Relaxed structures from a DFT study of Ga on Si's site next to N on O's site in SiO2 (P3221)

They can include metastable forms, forms that only their symmetry keeps from distorting, and reference structures, such as a clean host or a free molecule. Many lattices were held, and may come from another functional. Learned potentials proposed many of the starting structures, and made any amorphous part.

A supercell with the defect (1 Ga, 1 N, 95 O and 47 Si atoms, charge -1, net moment 1 μB), relaxed in HSE06:
144
Lattice="-12.2981 4.2602 0 -2.4596 -12.7805 0 7.3788 4.2602 10.8321" pbc="T T T"
Si -6.055 -10.514 0.001
Si -8.49 -6.283 0.032
Ga -13.4 -6.186 0.015
Si -1.172 -2 0.017
O -7.001 -6.023 0.601
O -2.173 -6.019 0.607
O -11.701 -5.909 0.571
O -7.099 2.512 0.623
O -4.608 -10.289 0.656
O -9.569 -1.776 0.653
O -4.648 -1.776 0.656
O -12.023 2.496 0.669
O -7.104 -2.502 1.145
O -9.551 1.766 1.137
O -4.635 1.786 1.139
O -4.585 -6.767 1.181
O -12.017 -2.531 1.158
O -2.191 -2.485 1.174
O -9.375 -6.788 1.279
N -2.062 -11.195 1.428
Si -10.896 -6.504 1.791
Si -6.05 -6.531 1.801
Si -1.184 -6.542 1.771
Si -8.552 -2.257 1.805
Si -3.651 -2.285 1.819
Si -10.994 2.007 1.807
Si -6.091 2.02 1.779
Si -3.648 -10.817 1.859
O -11.487 -7.883 2.41
O -6.587 -7.907 2.442
O -1.707 -7.906 2.442
O -4.15 -3.681 2.448
O -11.497 0.615 2.446
O -6.599 0.635 2.425
O -9.042 -3.634 2.469
O -1.893 0.638 2.459
O -1.092 -5.405 2.922
O -6.016 3.13 2.946
O -3.595 -9.666 3.007
O -10.845 -5.459 3.041
O -6.016 -5.421 2.974
O -3.628 -1.206 3.018
O -8.464 -1.124 2.951
O 1.392 -1.143 2.967
Si -7.524 -8.528 3.599
Si -2.627 -8.532 3.608
Si -9.946 -4.28 3.64
Si -5.083 -4.282 3.623
Si -0.148 -4.282 3.583
Si -7.517 0.009 3.595
Si -9.98 4.297 3.556
Si -2.714 -0.039 3.65
O -3.542 -7.375 4.25
O -1.073 -3.137 4.235
O -8.445 -7.394 4.27
O -10.889 -3.149 4.288
O -6.009 -3.133 4.262
O -8.443 1.146 4.252
O 1.394 1.143 4.27
O -3.656 1.052 4.362
O 0.773 -4.915 4.745
O -6.568 -0.624 4.732
O -4.127 3.602 4.741
O -9.043 3.665 4.717
O -1.68 -9.14 4.768
O -8.977 -4.866 4.792
O -4.161 -4.901 4.792
O -1.703 -0.648 4.752
Si -8.513 -6.271 5.424
Si -3.626 -6.281 5.426
Si 1.307 -6.272 5.425
Si -6.078 -2 5.413
Si -1.163 -2.02 5.396
Si -8.537 2.297 5.381
Si 1.298 2.261 5.417
Si -3.657 2.238 5.453
O -7.089 2.578 6.026
O -7.06 -6.064 6.076
O -2.176 -6.02 6.076
O -4.628 -1.777 6.072
O 0.28 -1.75 6.055
O -9.561 -1.731 6.098
O -2.19 2.455 6.079
O 2.739 2.515 6.09
O -2.165 -2.539 6.542
O 2.746 -2.459 6.534
O -4.619 -6.84 6.566
O 0.284 -6.771 6.568
O -7.109 -2.465 6.555
O -4.659 1.823 6.64
O 0.281 1.76 6.567
O -7.088 6.031 6.567
Si -6.063 -6.581 7.232
Si -1.16 -6.516 7.225
Si -3.613 -2.309 7.214
Si 1.303 -2.233 7.205
Si -6.143 2.042 7.22
Si -1.167 1.981 7.234
Si 3.764 2.014 7.228
Si -8.536 -2.223 7.254
O -4.099 -3.717 7.812
O -6.72 0.66 7.78
O -1.678 -7.893 7.876
O 3.248 -7.881 7.873
O 0.787 -3.612 7.859
O -1.656 0.602 7.901
O 3.26 0.635 7.888
O -4.161 4.826 7.866
O -5.962 -5.483 8.388
O -1.061 -5.394 8.377
O 3.813 -5.376 8.416
O -3.502 -1.19 8.368
O 1.378 -1.111 8.362
O -6.091 3.138 8.405
O -1.088 3.121 8.377
O 3.848 3.132 8.385
Si 2.324 -8.508 9.031
Si -5.096 -4.251 8.988
Si -0.127 -4.253 9.024
Si -2.595 -0.052 9.049
Si 2.301 0.022 9.034
Si -7.576 0.077 9.036
Si -5.102 4.238 9.039
Si -0.164 4.268 9.026
O -6.066 -3.111 9.475
O 3.723 -3.011 9.573
O 1.352 1.173 9.642
O 1.376 -7.382 9.679
O -1.07 -3.139 9.696
O -3.532 1.098 9.673
O -6.006 5.396 9.696
O -1.101 5.411 9.659
O -4.155 -4.858 10.171
O 0.824 -4.876 10.166
O -1.648 -0.654 10.208
O 3.195 -0.568 10.24
O -6.638 -0.345 10.229
O -4.166 3.588 10.177
O 5.701 3.637 10.194
O 0.764 3.654 10.196
Si 3.738 -1.98 10.81
Si -3.637 2.213 10.827
Si 1.281 2.266 10.826
Si -1.179 6.547 10.808
